Relaxed structures from a DFT study of the bcc Mo(110) / 2 atomic planes of bcc Ta(110) / bcc Mo(110) junction

They can include metastable forms and reference structures, such as a clean host or a free molecule. Learned potentials proposed many of the starting structures, and made any amorphous part.

The stack (Mo40Ta8), relaxed in r2SCAN under constraints:
48
Lattice="5.5462 0 0 -1.8487 5.229 0 0 0 38" pbc="T T F"
Mo 0.924 1.307 6.5
Mo 3.697 1.307 6.5
Mo 0 3.922 6.5
Mo 2.773 3.922 6.5
Mo 0 0 8.696
Mo 2.773 0 8.696
Mo -0.924 2.615 8.696
Mo 1.849 2.615 8.696
Mo 0.925 1.307 10.9
Mo 3.698 1.307 10.9
Mo 0 3.922 10.9
Mo 2.773 3.922 10.9
Mo 0 0 13.097
Mo 2.773 0 13.097
Mo -0.924 2.615 13.097
Mo 1.849 2.614 13.097
Mo 0.924 1.307 15.27
Mo 3.697 1.308 15.27
Mo 0 3.922 15.27
Mo 2.773 3.922 15.27
Ta 0 0.001 17.538
Ta 2.773 0.001 17.538
Ta -0.925 2.615 17.538
Ta 1.849 2.615 17.538
Ta 0.924 1.308 19.955
Ta 3.697 1.308 19.955
Ta 0 3.922 19.955
Ta 2.773 3.922 19.955
Mo 0 0.001 22.223
Mo 2.773 0.001 22.223
Mo -0.925 2.615 22.223
Mo 1.848 2.615 22.223
Mo 0.924 1.308 24.396
Mo 3.697 1.308 24.396
Mo 0 3.923 24.396
Mo 2.773 3.923 24.396
Mo 0 0.001 26.592
Mo 2.773 0.001 26.592
Mo -0.924 2.615 26.592
Mo 1.849 2.615 26.592
Mo 0.925 1.307 28.797
Mo 3.698 1.307 28.797
Mo 0 3.922 28.797
Mo 2.774 3.922 28.797
Mo 0 0 30.993
Mo 2.774 0 30.993
Mo -0.924 2.614 30.993
Mo 1.849 2.614 30.993

One of the parted halves (Mo20Ta8), relaxed in r2SCAN with the first 8 atoms held:
28
Lattice="5.5462 0 0 -1.8487 5.229 0 0 0 38" pbc="T T F"
Mo 0.924 1.307 6.5
Mo 3.697 1.307 6.5
Mo 0 3.922 6.5
Mo 2.773 3.922 6.5
Mo 0 0 8.696
Mo 2.773 0 8.696
Mo -0.924 2.615 8.696
Mo 1.849 2.615 8.696
Mo 0.924 1.308 10.901
Mo 3.697 1.307 10.901
Mo 0 3.922 10.901
Mo 2.773 3.922 10.901
Mo 0 0.001 13.1
Mo 2.773 0.001 13.1
Mo -0.925 2.615 13.1
Mo 1.849 2.615 13.1
Mo 0.924 1.309 15.273
Mo 3.697 1.309 15.274
Mo 0 3.923 15.274
Mo 2.773 3.923 15.274
Ta 0 0.002 17.538
Ta 2.773 0.002 17.538
Ta -0.925 2.616 17.538
Ta 1.848 2.617 17.538
Ta 0.924 1.309 19.891
Ta 3.697 1.31 19.891
Ta 0 3.924 19.892
Ta 2.773 3.925 19.892

One of the parted halves (Mo20), relaxed in r2SCAN with the first 8 atoms held:
20
Lattice="5.5462 0 0 -1.8487 5.229 0 0 0 38" pbc="T T F"
Mo 0.925 1.307 28.797
Mo 3.698 1.307 28.797
Mo 0 3.922 28.797
Mo 2.774 3.922 28.797
Mo 0 0 30.993
Mo 2.774 0 30.993
Mo -0.924 2.614 30.993
Mo 1.849 2.614 30.993
Mo 0.001 0 22.306
Mo -0.924 2.614 22.306
Mo 1.849 2.615 22.306
Mo 0.925 5.228 22.306
Mo 0.925 1.307 24.378
Mo 3.698 1.307 24.378
Mo 0.001 3.922 24.378
Mo 2.774 3.921 24.378
Mo 0.001 0 26.597
Mo 2.773 -0.001 26.596
Mo -0.924 2.614 26.596
Mo 1.85 2.615 26.597
